Relaxed structures from a DFT study of As on C's site at the single Shockley stacking fault (4,2) on (0001) in SiC (P63mc)

They can include metastable forms and reference structures, such as a clean host or a free molecule. Learned potentials proposed many of the starting structures, and made any amorphous part.

A guest at one site (AsC143Si144, charge +1), relaxed in r2SCAN:
288
Lattice="9.2357 -5.3322 0 0 10.6644 0 -1.5393 -0.8887 30.214" pbc="T T T"
C 4.616 -2.666 1.885
C 7.695 -2.666 1.886
C 0 0 1.886
C 3.078 0 1.886
C 6.156 0.001 1.885
C 1.539 2.666 1.886
C 4.618 2.666 1.887
C 7.697 2.666 1.885
C -0.001 5.331 1.885
C 3.078 5.331 1.885
C 6.157 5.333 1.885
C 1.539 7.998 1.886
Si 6.155 -3.554 2.503
Si 1.539 -0.889 2.503
Si 4.618 -0.889 2.503
Si 7.694 -0.888 2.503
Si -0.001 1.777 2.503
Si 3.078 1.777 2.503
Si 6.158 1.778 2.503
Si 1.539 4.444 2.503
Si 4.619 4.444 2.503
Si 7.696 4.443 2.503
Si 0 7.108 2.503
Si 3.078 7.108 2.503
C 6.153 -3.553 4.393
C 1.539 -0.89 4.396
C 4.617 -0.889 4.395
C 7.692 -0.887 4.393
C -0.001 1.778 4.396
C 3.079 1.778 4.396
C 6.16 1.779 4.393
C 1.539 4.443 4.395
C 4.621 4.445 4.393
C 7.696 4.443 4.395
C 0 7.105 4.393
C 3.078 7.106 4.393
Si 7.69 -4.441 5.008
Si 3.079 -1.784 5.008
Si 6.155 -1.777 5.016
Si 1.539 0.888 5.012
Si 4.623 0.891 5.008
Si 7.696 0.888 5.016
Si -0.005 3.558 5.008
Si 3.083 3.558 5.008
Si 6.158 3.555 5.016
Si 1.539 6.219 5.016
Si 4.617 6.221 5.016
Si -0.001 8.881 5.008
C 7.684 -4.44 6.897
C 3.08 -1.79 6.898
C 6.156 -1.777 6.912
C 1.538 0.888 6.917
C 4.628 0.892 6.898
C 7.696 0.888 6.912
C -0.01 3.562 6.897
C 3.087 3.562 6.898
C 6.157 3.555 6.912
C 1.539 6.219 6.912
C 4.617 6.22 6.912
C -0.003 8.875 6.897
Si 4.62 -2.67 7.537
Si 7.694 -2.666 7.533
Si -0.029 -0.017 7.494
Si 3.106 -0.017 7.494
Si 6.16 -0.001 7.537
Si 1.538 2.698 7.494
Si 4.619 2.667 7.533
Si 7.693 2.662 7.537
Si -0.002 5.335 7.537
Si 3.079 5.335 7.537
Si 6.152 5.331 7.537
Si 1.538 7.996 7.533
C 4.618 -2.669 9.439
C 7.693 -2.665 9.438
C -0.036 -0.021 9.385
C 3.113 -0.021 9.386
C 6.159 -0.001 9.439
C 1.539 2.706 9.385
C 4.62 2.667 9.438
C 7.694 2.663 9.439
C -0.002 5.334 9.439
C 3.079 5.334 9.439
C 6.154 5.331 9.439
C 1.539 7.995 9.438
Si 1.538 0.888 9.732
Si 7.684 -4.438 10.057
Si 3.078 -1.791 10.057
Si 6.152 -1.776 10.065
Si 4.629 0.894 10.057
Si 7.696 0.888 10.063
Si -0.012 3.561 10.057
Si 3.089 3.561 10.057
Si 6.16 3.556 10.065
Si 1.539 6.216 10.065
Si 4.617 6.22 10.063
Si -0.001 8.873 10.057
As 1.539 0.888 11.938
C 7.634 -4.441 11.962
C 3.106 -1.833 11.962
C 6.149 -1.774 11.96
C 4.679 0.891 11.962
C 7.696 0.888 11.956
C -0.034 3.606 11.962
C 3.111 3.606 11.962
C 6.164 3.559 11.96
C 1.539 6.212 11.96
C 4.617 6.22 11.956
C -0.029 8.832 11.962
Si 6.115 -3.545 12.597
Si 4.621 -0.891 12.603
Si 7.667 -0.858 12.597
Si 6.198 1.787 12.597
Si 1.539 4.447 12.603
Si 7.693 4.441 12.603
Si 4.647 4.474 12.597
Si -0.013 7.068 12.597
Si 3.09 7.068 12.597
Si 1.539 -1.168 12.696
Si -0.242 1.916 12.696
Si 3.32 1.917 12.696
C 6.149 -3.549 14.488
C 1.539 -0.927 14.537
C 4.616 -0.888 14.486
C 7.687 -0.885 14.488
C -0.033 1.796 14.537
C 3.112 1.796 14.538
C 6.165 1.783 14.488
C 1.539 4.442 14.486
C 4.627 4.447 14.488
C 7.698 4.444 14.486
C 0.001 7.1 14.488
C 3.077 7.1 14.488
Si 4.611 -2.667 15.124
Si -0.01 -0.006 15.13
Si 3.088 -0.006 15.13
Si 6.154 0.006 15.124
Si 1.539 2.677 15.13
Si 7.703 2.665 15.124
Si -0.004 5.326 15.124
Si 3.082 5.326 15.124
Si 6.16 5.338 15.124
Si 7.667 -2.65 15.159
Si 4.647 2.683 15.159
Si 1.539 7.964 15.159
C 4.614 -2.665 17.005
C 7.684 -2.659 17.025
C 0 0 17.007
C 3.079 0 17.007
C 6.155 0.002 17.005
C 1.539 2.666 17.007
C 4.63 2.673 17.025
C 7.7 2.667 17.005
C -0.001 5.329 17.005
C 3.079 5.329 17.005
C 6.16 5.335 17.005
C 1.539 7.985 17.025
Si 7.695 -4.442 17.647
Si 3.078 -1.78 17.647
Si 1.539 0.889 17.643
Si 4.619 0.89 17.647
Si 7.696 0.889 17.642
Si -0.002 3.555 17.647
Si 3.081 3.555 17.647
Si 4.618 6.221 17.642
Si 0.001 8.885 17.647
Si 6.148 -1.772 17.651
Si 6.166 3.56 17.652
Si 1.539 6.211 17.651
C 7.697 -4.443 19.531
C 3.078 -1.777 19.531
C 6.153 -1.775 19.534
C 1.539 0.889 19.528
C 4.618 0.889 19.531
C 7.696 0.889 19.529
C 0 3.555 19.531
C 3.079 3.555 19.531
C 6.161 3.557 19.534
C 1.539 6.217 19.534
C 4.618 6.221 19.529
C 0 8.887 19.531
Si 4.616 -2.666 20.16
Si 7.695 -2.665 20.158
Si 0 0 20.158
Si 3.078 0 20.158
Si 6.157 0.001 20.16
Si 1.539 2.666 20.158
Si 4.619 2.667 20.159
Si 7.698 2.666 20.16
Si -0.001 5.331 20.16
Si 3.079 5.331 20.16
Si 6.158 5.334 20.16
Si 1.539 7.997 20.158
C 4.617 -2.666 22.04
C 7.696 -2.666 22.039
C 0 0 22.038
C 3.078 0 22.038
C 6.157 0.001 22.04
C 1.539 2.666 22.039
C 4.618 2.667 22.039
C 7.697 2.666 22.04
C -0.001 5.332 22.04
C 3.079 5.332 22.04
C 6.157 5.333 22.04
C 1.539 7.998 22.039
Si 6.157 -3.554 22.672
Si 1.539 -0.889 22.672
Si 4.618 -0.888 22.672
Si 7.696 -0.888 22.672
Si 0 1.778 22.671
Si 3.079 1.778 22.672
Si 6.157 1.778 22.672
Si 1.539 4.443 22.672
Si 4.618 4.444 22.672
Si 7.697 4.444 22.672
Si 0 7.109 22.672
Si 3.078 7.109 22.672
C 6.157 -3.554 24.56
C 1.539 -0.889 24.56
C 4.618 -0.888 24.56
C 7.696 -0.889 24.56
C 0 1.778 24.56
C 3.079 1.778 24.56
C 6.157 1.778 24.56
C 1.539 4.444 24.56
C 4.618 4.444 24.56
C 7.696 4.444 24.56
C 0 7.11 24.56
C 3.078 7.11 24.56
Si 4.618 -2.666 25.184
Si 7.696 -2.666 25.184
Si 0 0 25.184
Si 3.078 0 25.184
Si 6.157 0 25.184
Si 1.539 2.666 25.184
Si 4.618 2.666 25.184
Si 7.696 2.666 25.184
Si 0 5.332 25.184
Si 3.078 5.332 25.184
Si 6.157 5.332 25.184
Si 1.539 7.998 25.184
C 4.617 -2.666 27.069
C 7.696 -2.666 27.069
C 0 0 27.069
C 3.078 0 27.069
C 6.157 0 27.069
C 1.539 2.666 27.069
C 4.618 2.666 27.069
C 7.696 2.666 27.069
C 0 5.332 27.069
C 3.078 5.332 27.069
C 6.157 5.332 27.069
C 1.539 7.998 27.069
Si 7.696 -4.443 27.693
Si 3.078 -1.777 27.692
Si 6.157 -1.777 27.692
Si 1.539 0.889 27.693
Si 4.618 0.889 27.692
Si 7.696 0.889 27.692
Si 0 3.555 27.692
Si 3.078 3.555 27.692
Si 6.157 3.555 27.692
Si 1.539 6.221 27.692
Si 4.618 6.221 27.692
Si 0 8.887 27.693
C 7.696 -4.443 29.58
C 3.078 -1.777 29.579
C 6.157 -1.777 29.579
C 1.539 0.889 29.58
C 4.618 0.889 29.579
C 7.696 0.889 29.579
C 0 3.555 29.579
C 3.078 3.555 29.579
C 6.157 3.555 29.579
C 1.539 6.221 29.579
C 4.617 6.221 29.579
C 0 8.887 29.58
Si 3.078 -3.555 30.205
Si 6.157 -3.555 30.206
Si -1.54 -0.889 30.206
Si 1.539 -0.889 30.206
Si 4.617 -0.888 30.205
Si 0 1.777 30.206
Si 3.078 1.777 30.206
Si 6.157 1.777 30.205
Si -1.54 4.443 30.205
Si 1.539 4.443 30.205
Si 4.618 4.444 30.205
Si 0 7.109 30.206

A guest at one site (AsC143Si144, charge +1), relaxed in r2SCAN:
288
Lattice="9.2357 -5.3322 0 0 10.6644 0 -1.5393 -0.8887 30.214" pbc="T T T"
Si 7.654 -2.659 0.007
Si -0.002 -0.001 0.021
Si 6.16 -0.001 0.021
Si 9.209 0.034 0.007
Si 7.74 2.673 0.007
Si 3.079 5.335 0.021
Si 6.185 5.366 0.007
Si 1.524 7.958 0.007
Si 4.634 7.958 0.007
Si 3.079 -0.282 0.106
Si 1.296 2.807 0.106
Si 4.862 2.807 0.106
C 4.62 -2.674 1.903
C 7.689 -2.663 1.903
C 0.005 0.003 1.912
C 6.153 0.003 1.912
C 7.705 2.669 1.903
C -0.006 5.338 1.903
C 3.079 5.327 1.912
C 6.164 5.338 1.903
C 1.538 7.99 1.903
C 3.079 -0.04 1.951
C 1.505 2.686 1.951
C 4.653 2.686 1.951
Si 6.158 -3.555 2.544
Si 7.695 -0.887 2.54
Si 3.079 1.778 2.527
Si 7.699 4.445 2.54
Si 0 7.11 2.544
Si 3.079 7.107 2.54
Si 1.526 -0.906 2.563
Si 4.632 -0.906 2.563
Si -0.021 1.775 2.563
Si 6.179 1.775 2.563
Si 1.531 4.464 2.563
Si 4.627 4.464 2.563
C 6.158 -3.555 4.424
C 1.534 -0.894 4.434
C 4.624 -0.894 4.434
C 7.698 -0.889 4.422
C -0.007 1.775 4.434
C 3.079 1.778 4.41
C 6.165 1.775 4.434
C 7.696 4.443 4.422
C 1.538 4.451 4.434
C 4.62 4.451 4.434
C 0 7.11 4.424
C 3.079 7.111 4.422
Si 7.693 -4.446 5.061
Si 3.079 -1.779 5.06
Si 6.162 -1.78 5.061
Si 1.538 0.888 5.054
Si 4.62 0.888 5.054
Si 7.701 0.886 5.061
Si -0.001 3.556 5.06
Si 3.079 3.557 5.054
Si 6.159 3.556 5.06
Si 1.54 6.226 5.061
Si 4.618 6.226 5.061
Si -0.004 8.885 5.061
C 7.695 -4.445 6.939
C 3.079 -1.778 6.938
C 6.159 -1.778 6.939
C 1.54 0.889 6.933
C 4.617 0.889 6.933
C 7.699 0.888 6.939
C 0 3.555 6.938
C 3.079 3.554 6.933
C 6.158 3.555 6.938
C 1.54 6.223 6.939
C 4.618 6.223 6.939
C -0.002 8.886 6.939
Si 4.619 -2.665 7.573
Si 7.697 -2.667 7.573
Si 0 0 7.571
Si 3.079 0 7.57
Si 6.158 0 7.571
Si 1.54 2.666 7.57
Si 4.618 2.666 7.57
Si 7.696 2.666 7.573
Si 0.001 5.332 7.573
Si 3.079 5.333 7.571
Si 6.157 5.332 7.573
Si 1.539 7.999 7.573
C 4.618 -2.666 9.459
C 7.697 -2.666 9.459
C 0.001 0 9.457
C 3.079 0 9.456
C 6.157 0 9.457
C 1.54 2.666 9.456
C 4.618 2.666 9.456
C 7.696 2.666 9.459
C 0.001 5.332 9.459
C 3.079 5.332 9.457
C 6.157 5.332 9.459
C 1.54 7.999 9.459
Si 7.697 -4.444 10.084
Si 3.079 -1.777 10.084
Si 6.157 -1.777 10.084
Si 1.54 0.889 10.083
Si 4.618 0.889 10.083
Si 7.696 0.889 10.084
Si 0.001 3.555 10.084
Si 3.079 3.555 10.083
Si 6.157 3.555 10.084
Si 1.54 6.221 10.084
Si 4.618 6.221 10.084
Si 0 8.887 10.084
C 7.697 -4.444 11.966
C 3.079 -1.777 11.966
C 6.157 -1.777 11.966
C 1.54 0.889 11.966
C 4.618 0.889 11.966
C 7.697 0.889 11.966
C 0 3.555 11.966
C 3.079 3.555 11.966
C 6.157 3.555 11.966
C 1.54 6.221 11.966
C 4.618 6.221 11.966
C 0 8.887 11.966
Si 6.157 -3.555 12.592
Si 1.539 -0.888 12.592
Si 4.618 -0.888 12.592
Si 7.697 -0.889 12.592
Si 0 1.777 12.592
Si 3.079 1.778 12.592
Si 6.157 1.777 12.592
Si 1.54 4.444 12.592
Si 4.618 4.444 12.592
Si 7.696 4.444 12.592
Si 0 7.11 12.592
Si 3.079 7.11 12.592
C 6.157 -3.555 14.477
C 1.539 -0.888 14.477
C 4.618 -0.888 14.477
C 7.697 -0.889 14.477
C 0 1.777 14.477
C 3.079 1.778 14.477
C 6.157 1.778 14.477
C 1.54 4.443 14.477
C 4.618 4.444 14.477
C 7.697 4.444 14.477
C 0 7.11 14.477
C 3.079 7.11 14.477
Si 4.618 -2.666 15.1
Si 7.697 -2.666 15.1
Si 0 0 15.101
Si 3.079 0 15.1
Si 6.157 0 15.1
Si 1.539 2.666 15.1
Si 4.618 2.666 15.1
Si 7.697 2.666 15.1
Si 0 5.332 15.1
Si 3.079 5.332 15.1
Si 6.157 5.332 15.1
Si 1.539 7.998 15.1
C 4.618 -2.666 16.986
C 7.697 -2.666 16.987
C 0 0 16.987
C 3.079 0 16.987
C 6.157 0 16.986
C 1.539 2.666 16.987
C 4.618 2.666 16.987
C 7.697 2.666 16.986
C 0 5.332 16.986
C 3.079 5.332 16.986
C 6.157 5.332 16.986
C 1.539 7.998 16.987
Si 7.696 -4.443 17.613
Si 3.079 -1.777 17.613
Si 6.157 -1.777 17.613
Si 1.539 0.889 17.613
Si 4.618 0.889 17.613
Si 7.697 0.889 17.612
Si 0 3.555 17.613
Si 3.079 3.555 17.613
Si 6.157 3.555 17.613
Si 1.539 6.221 17.613
Si 4.618 6.221 17.612
Si 0 8.887 17.613
C 7.696 -4.443 19.508
C 3.079 -1.778 19.508
C 6.157 -1.777 19.507
C 1.54 0.889 19.508
C 4.619 0.889 19.508
C 7.697 0.889 19.504
C 0 3.555 19.508
C 3.079 3.555 19.508
C 6.158 3.555 19.507
C 1.54 6.221 19.507
C 4.618 6.221 19.504
C 0 8.887 19.508
Si 4.618 -2.667 20.123
Si 7.696 -2.665 20.125
Si 0 0 20.124
Si 3.079 0 20.124
Si 6.159 0.001 20.123
Si 1.54 2.667 20.124
Si 4.619 2.667 20.125
Si 7.696 2.665 20.123
Si -0.001 5.333 20.123
Si 3.08 5.333 20.123
Si 6.156 5.333 20.123
Si 1.54 7.997 20.125
C 4.619 -2.669 22.013
C 7.695 -2.665 22.015
C -0.002 -0.001 22.015
C 3.081 -0.001 22.015
C 6.161 0.001 22.013
C 1.54 2.669 22.015
C 4.62 2.667 22.015
C 7.696 2.663 22.013
C -0.002 5.335 22.013
C 3.081 5.335 22.013
C 6.154 5.333 22.013
C 1.54 7.997 22.015
Si 6.158 -3.556 22.641
Si 1.54 -0.891 22.633
Si 4.626 -0.893 22.63
Si 7.698 -0.888 22.641
Si -0.002 1.779 22.633
Si 3.081 1.779 22.633
Si 6.157 1.776 22.641
Si 4.617 4.444 22.641
Si 7.689 4.439 22.63
Si 1.54 4.453 22.63
Si -0.001 7.111 22.641
Si 3.08 7.111 22.641
C 6.159 -3.558 24.542
C 1.54 -0.891 24.532
C 4.635 -0.898 24.521
C 7.7 -0.888 24.542
C -0.002 1.779 24.532
C 3.081 1.779 24.532
C 6.156 1.775 24.542
C 4.615 4.444 24.542
C 7.68 4.434 24.521
C 1.54 4.463 24.521
C -0.001 7.113 24.542
C 3.081 7.113 24.542
Si -0.024 -0.014 25.113
Si 3.104 -0.014 25.113
Si 1.54 2.695 25.113
Si 4.622 -2.668 25.159
Si 7.696 -2.665 25.159
Si 6.161 -0.002 25.159
Si 4.619 2.667 25.159
Si 7.693 2.664 25.159
Si 0.001 5.337 25.159
Si 3.079 5.337 25.159
Si 6.153 5.33 25.159
Si 1.54 7.998 25.159
C -0.033 -0.019 27.001
C 3.113 -0.019 27.001
C 1.54 2.705 27.001
C 4.621 -2.666 27.057
C 7.694 -2.664 27.06
C 6.159 -0.002 27.057
C 4.621 2.668 27.06
C 7.694 2.666 27.057
C 0.001 5.335 27.057
C 3.078 5.335 27.057
C 6.156 5.33 27.057
C 1.54 7.996 27.06
Si 1.54 0.889 27.367
Si 7.685 -4.438 27.677
Si 3.08 -1.79 27.677
Si 6.154 -1.775 27.689
Si 4.63 0.895 27.677
Si 7.697 0.889 27.68
Si -0.01 3.562 27.677
Si 3.09 3.562 27.677
Si 6.161 3.557 27.689
Si 1.54 6.217 27.689
Si 4.618 6.221 27.68
Si 0 8.875 27.677
C 7.635 -4.442 29.583
C 3.108 -1.831 29.583
C 6.15 -1.773 29.585
As 1.54 0.889 29.561
C 4.68 0.891 29.583
C 7.697 0.889 29.573
C -0.032 3.608 29.583
C 3.111 3.608 29.583
C 6.165 3.56 29.585
C 1.54 6.212 29.585
C 4.618 6.221 29.573
C -0.029 8.833 29.583

A guest at one site (AsC143Si144, charge +1), relaxed in r2SCAN:
288
Lattice="9.2357 -5.3322 0 0 10.6644 0 -1.5393 -0.8887 30.214" pbc="T T T"
C 4.628 -2.672 1.895
C 7.673 -2.61 1.894
As 0.001 -0.001 1.889
C 3.14 -0.008 1.894
C 6.158 0 1.888
C 7.66 2.617 1.894
C 1.564 2.722 1.894
C 4.609 2.66 1.895
C 0.001 5.343 1.895
C 3.079 5.332 1.888
C 6.097 5.324 1.894
C 1.577 7.949 1.894
Si 6.158 -3.556 2.531
Si 4.661 -0.901 2.528
Si 7.686 -0.846 2.528
Si 6.126 1.746 2.528
Si 3.079 1.777 2.531
Si 4.576 4.431 2.528
Si 1.551 4.486 2.528
Si 0.001 7.11 2.531
Si 3.111 7.078 2.528
Si 1.786 -1.031 2.633
Si 0.001 2.061 2.633
Si 7.451 4.301 2.633
C 6.16 -3.557 4.415
C 4.627 -0.895 4.419
C 7.698 -0.879 4.419
C 3.077 1.776 4.415
C 6.148 1.773 4.419
C 4.61 4.437 4.419
C 1.539 4.453 4.419
C 0.001 7.112 4.415
C 3.089 7.105 4.419
C 1.574 -0.909 4.472
C 0.001 1.816 4.472
C 7.663 4.424 4.472
Si 7.687 -4.438 5.063
Si 3.11 -1.795 5.092
Si 6.165 -1.777 5.055
Si 1.55 0.894 5.063
Si 4.615 0.882 5.055
Si 7.693 0.894 5.055
Si 6.127 3.537 5.092
Si 0.001 3.59 5.092
Si 3.072 3.555 5.055
Si 1.544 6.227 5.055
Si 4.622 6.214 5.055
Si 0.001 8.875 5.063
C 7.696 -4.443 6.939
C 6.161 -1.779 6.936
C 1.54 0.889 6.94
C 4.615 0.886 6.936
C 7.696 0.892 6.936
C 3.075 3.553 6.936
C 1.54 6.225 6.936
C 4.621 6.218 6.936
C 0 8.886 6.94
C 3.091 -1.785 6.957
C 6.145 3.548 6.957
C 0 3.569 6.957
Si 4.627 -2.671 7.583
Si 7.698 -2.664 7.579
Si 0 0 7.575
Si 3.081 -0.002 7.579
Si 6.158 0 7.573
Si 1.539 2.669 7.579
Si 4.609 2.661 7.583
Si 7.694 2.665 7.579
Si 0 5.343 7.583
Si 3.079 5.332 7.573
Si 6.156 5.33 7.579
Si 1.542 7.998 7.579
C 4.622 -2.668 9.466
C 7.697 -2.666 9.463
C 0 0 9.46
C 3.079 0 9.463
C 6.157 0 9.46
C 1.539 2.666 9.463
C 4.614 2.664 9.466
C 7.696 2.667 9.463
C 0 5.337 9.466
C 3.079 5.332 9.46
C 6.157 5.332 9.463
C 1.54 7.999 9.463
Si 7.697 -4.443 10.09
Si 3.08 -1.778 10.09
Si 6.159 -1.777 10.092
Si 1.539 0.889 10.09
Si 4.618 0.888 10.092
Si 7.696 0.89 10.092
Si 0 3.557 10.09
Si 3.077 3.555 10.092
Si 6.156 3.554 10.09
Si 1.54 6.222 10.092
Si 4.619 6.22 10.092
Si 0 8.888 10.09
C 7.697 -4.443 11.971
C 3.079 -1.777 11.971
C 6.158 -1.777 11.972
C 1.539 0.889 11.971
C 4.618 0.888 11.972
C 7.696 0.889 11.972
C 0 3.556 11.971
C 3.078 3.556 11.972
C 6.157 3.555 11.971
C 1.54 6.222 11.972
C 4.618 6.221 11.972
C 0 8.888 11.971
Si 6.157 -3.554 12.599
Si 1.54 -0.888 12.599
Si 4.618 -0.889 12.6
Si 7.697 -0.888 12.6
Si 0 1.778 12.599
Si 3.079 1.778 12.599
Si 6.157 1.778 12.6
Si 1.539 4.444 12.6
Si 4.618 4.444 12.6
Si 7.696 4.444 12.599
Si 0 7.11 12.599
Si 3.079 7.11 12.6
C 6.157 -3.554 14.482
C 1.539 -0.888 14.482
C 4.618 -0.888 14.482
C 7.697 -0.888 14.482
C 0 1.778 14.482
C 3.079 1.778 14.482
C 6.157 1.778 14.482
C 1.539 4.444 14.482
C 4.618 4.444 14.482
C 7.696 4.444 14.482
C 0 7.11 14.482
C 3.079 7.11 14.482
Si 4.618 -2.665 15.108
Si 7.697 -2.665 15.107
Si 0 0.001 15.107
Si 3.079 0.001 15.107
Si 6.157 0.001 15.108
Si 1.539 2.667 15.107
Si 4.618 2.667 15.108
Si 7.696 2.667 15.108
Si 0 5.333 15.108
Si 3.079 5.333 15.108
Si 6.157 5.333 15.108
Si 1.539 7.999 15.107
C 4.618 -2.665 16.992
C 7.697 -2.665 16.992
C 0 0.001 16.992
C 3.079 0.001 16.992
C 6.157 0.001 16.992
C 1.539 2.667 16.992
C 4.618 2.667 16.992
C 7.697 2.667 16.992
C 0 5.333 16.992
C 3.079 5.333 16.992
C 6.157 5.333 16.992
C 1.539 7.999 16.992
Si 7.697 -4.443 17.62
Si 3.079 -1.777 17.62
Si 6.157 -1.777 17.62
Si 1.539 0.89 17.62
Si 4.618 0.89 17.62
Si 7.697 0.89 17.62
Si 0 3.556 17.62
Si 3.079 3.556 17.62
Si 6.157 3.556 17.62
Si 1.539 6.222 17.62
Si 4.618 6.222 17.62
Si 0 8.888 17.62
C 7.697 -4.442 19.513
C 3.079 -1.777 19.512
C 6.157 -1.776 19.512
C 1.54 0.89 19.513
C 4.618 0.89 19.512
C 7.697 0.889 19.513
C 0 3.556 19.512
C 3.079 3.556 19.512
C 6.157 3.556 19.513
C 1.54 6.222 19.512
C 4.618 6.222 19.513
C 0 8.888 19.513
Si 4.618 -2.665 20.131
Si 7.697 -2.665 20.132
Si 0 0.001 20.132
Si 3.079 0.001 20.131
Si 6.157 0.001 20.131
Si 1.539 2.667 20.131
Si 4.618 2.667 20.132
Si 7.697 2.667 20.132
Si 0.001 5.333 20.131
Si 3.078 5.333 20.131
Si 6.157 5.333 20.132
Si 1.54 7.999 20.132
C 4.619 -2.665 22.019
C 7.697 -2.664 22.02
C 0.001 0.001 22.02
C 3.079 0 22.019
C 6.156 0.001 22.019
C 1.539 2.668 22.019
C 4.617 2.666 22.02
C 7.697 2.666 22.02
C 0.001 5.333 22.019
C 3.078 5.332 22.019
C 6.157 5.333 22.02
C 1.541 7.998 22.02
Si 6.157 -3.553 22.644
Si 1.541 -0.888 22.644
Si 4.618 -0.888 22.647
Si 7.697 -0.885 22.644
Si 0 1.779 22.644
Si 3.076 1.777 22.644
Si 6.157 1.777 22.644
Si 1.54 4.444 22.647
Si 4.617 4.444 22.644
Si 7.697 4.444 22.643
Si 0.001 7.11 22.644
Si 3.081 7.109 22.644
C 6.158 -3.552 24.539
C 1.541 -0.89 24.539
C 4.618 -0.888 24.546
C 7.697 -0.881 24.539
C 0 1.78 24.539
C 3.073 1.775 24.539
C 6.155 1.778 24.539
C 1.54 4.444 24.546
C 4.617 4.442 24.539
C 7.697 4.444 24.539
C 0.003 7.11 24.539
C 3.085 7.107 24.539
Si 7.697 -2.656 25.148
Si 4.61 2.662 25.148
Si 1.547 7.994 25.148
Si 4.62 -2.666 25.162
Si 0.002 0.002 25.15
Si 3.077 -0.001 25.162
Si 6.157 0.003 25.162
Si 1.538 2.666 25.162
Si 7.697 2.664 25.15
Si 0.001 5.335 25.162
Si 3.081 5.331 25.162
Si 6.156 5.334 25.15
C 7.697 -2.647 27.035
C 0.002 0.001 27.043
C 4.602 2.657 27.035
C 7.697 2.665 27.043
C 6.156 5.333 27.043
C 1.556 7.989 27.035
C 4.623 -2.667 27.058
C 3.076 -0.003 27.058
C 6.157 0.005 27.058
C 1.535 2.665 27.058
C 0.001 5.337 27.058
C 3.083 5.329 27.058
Si 7.697 -4.416 27.629
Si 6.134 3.542 27.629
Si 0.024 8.874 27.629
Si 3.084 -1.781 27.675
Si 6.158 -1.771 27.675
Si 1.538 0.888 27.678
Si 4.613 0.887 27.675
Si 7.697 0.892 27.678
Si 0 3.561 27.675
Si 3.074 3.551 27.675
Si 1.545 6.219 27.675
Si 4.621 6.22 27.678
C 7.697 -4.407 29.513
C 6.126 3.536 29.513
C 0.032 8.869 29.514
C 3.084 -1.783 29.572
C 6.16 -1.771 29.572
C 1.535 0.885 29.583
C 4.612 0.887 29.572
C 7.697 0.895 29.583
C 3.075 3.549 29.572
C -0.002 3.561 29.572
C 1.547 6.22 29.572
C 4.624 6.218 29.583
Si 7.697 4.444 29.896
Si 3.083 -3.557 30.208
Si 6.158 -3.543 30.197
Si 1.55 -0.895 30.197
Si 4.619 -0.889 30.202
Si 0 1.789 30.197
Si 3.075 1.775 30.208
Si 6.147 1.772 30.197
Si -1.539 4.448 30.208
Si 1.54 4.443 30.202
Si 4.608 4.437 30.197
Si 0.011 7.104 30.197
